Relaxed point defects in MnTe2O5 (Pbcn)

Each is one defect in a periodic cell, named by the atoms that it adds and removes. Nearby atoms may have rearranged, and its site needn't be the most stable one. Unless it was free, the lattice is the bulk crystal's, which may come from another functional.

One O vacancy (Mn16O79Te32), relaxed in r2SCAN+U:
127
Lattice="-7.365 -10.9519 0 0 -21.9037 0 14.73 10.9519 12.3201" pbc="T T T"
Te -4.636 -25.705 0.103
Te -6.396 -20.202 0.108
Te -4.663 -14.715 0.096
Te -6.326 -31.003 0.227
O -6.186 -26.737 0.299
O -4.83 -21.189 0.307
O -6.226 -15.704 0.311
O -4.744 -10.175 0.324
O -5.101 -24.243 1.17
O -5.938 -18.729 1.162
O -5.11 -13.24 1.152
O -3.656 -26.688 1.531
Mn -3.665 -22.528 1.544
O -3.683 -15.69 1.545
Mn -3.688 -11.543 1.526
Mn 0 -6.109 1.543
O 0.048 -21.19 1.63
Mn -0.09 -16.951 1.554
O 0.001 -10.239 1.552
O -2.238 -24.194 1.915
O -1.292 -18.73 1.871
O -2.264 -13.23 1.939
O -1.433 -7.78 1.935
O -2.536 -21.132 2.768
O -1.176 -15.683 2.809
O -2.53 -10.235 2.8
O -1.123 -4.744 2.769
Te -2.693 -25.668 2.966
Te -0.937 -20.196 2.996
Te -2.747 -14.688 2.991
Te -0.963 -9.251 2.989
Te 2.69 -18.168 3.143
Te 0.982 -12.663 3.176
Te 2.716 -7.177 3.196
Te 0.971 -1.692 3.165
O 1.104 -17.19 3.313
O 2.556 -11.686 3.384
O 1.147 -6.192 3.384
O 2.546 -0.723 3.382
O 2.269 -19.621 4.226
O 1.42 -14.148 4.226
O 2.248 -8.653 4.236
O 1.42 -3.163 4.231
O 3.705 -17.193 4.504
O -0.004 -22.606 4.609
Mn -0.02 -15.806 4.637
O 0.005 -11.679 4.616
Mn 3.689 -10.31 4.621
O 3.676 -6.188 4.638
Mn 0.007 -4.837 4.611
Mn 3.679 0.612 4.63
O 5.939 -14.121 4.993
O 5.931 -3.181 5.017
O 5.122 2.266 5.05
O 5.079 -8.648 5.064
O 6.21 -17.141 5.835
O 4.831 -11.667 5.85
O 6.221 -6.2 5.878
O 4.825 -0.726 5.862
Te 6.401 -12.648 6.047
Te 4.658 -18.143 6.055
Te 4.639 -7.166 6.097
Te 6.397 -1.703 6.06
Te 2.729 -14.753 6.223
Te 0.959 -20.21 6.302
Te 0.964 -9.261 6.272
Te 2.709 -3.765 6.26
O 1.158 -15.736 6.445
O 2.535 -21.186 6.479
O 2.537 -10.236 6.463
O 1.139 -4.749 6.46
O 2.287 -13.262 7.244
O 2.259 -24.198 7.319
O 1.419 -7.779 7.317
O 8.785 -7.788 7.362
Mn 3.69 -22.526 7.711
Mn 7.36 -17.055 7.685
O 3.688 -15.71 7.691
Mn 3.684 -11.586 7.689
O 7.35 -10.248 7.711
Mn 7.361 -6.102 7.716
O 3.684 -4.745 7.7
O 7.371 0.705 7.718
O 5.922 -18.74 8.024
O 5.119 -13.25 8.085
O 5.93 -7.775 8.112
O 5.112 -2.29 8.096
O 4.824 -21.171 8.941
O 6.215 -15.718 8.934
O 4.802 -10.237 8.945
O 6.219 -4.743 8.947
Te 6.392 -20.185 9.14
Te 4.652 -14.722 9.131
Te 4.648 -3.762 9.147
Te 6.366 -9.255 9.169
Te 8.337 -12.659 9.345
Te 8.318 -1.732 9.287
Te 10.077 3.784 9.327
Te 10.064 -7.17 9.36
O 8.509 -17.13 9.525
O 9.903 -11.673 9.546
O 9.876 -0.737 9.514
O 8.502 -6.177 9.553
O 8.788 -14.126 10.413
O 9.598 -8.646 10.404
O 8.757 -3.164 10.411
O 9.617 2.324 10.383
O 7.25 -0.744 10.62
Mn 7.372 -15.8 10.766
O 7.366 -11.664 10.778
Mn 11.039 -10.313 10.777
O 11.013 -6.177 10.823
Mn 7.348 -4.837 10.798
Mn 10.979 0.623 10.774
O 11.05 4.77 10.781
O 12.441 -8.616 11.128
O 12.471 2.3 11.13
O 13.313 -3.18 11.16
O 13.273 7.769 11.206
O 12.176 -11.651 12.01
O 13.569 -6.16 12.023
O 12.18 -0.727 11.994
O 13.585 4.744 12.02
Te 12.012 -7.173 12.224
Te 13.751 -1.697 12.209
Te 12.016 3.761 12.202
Te 13.767 9.298 12.162
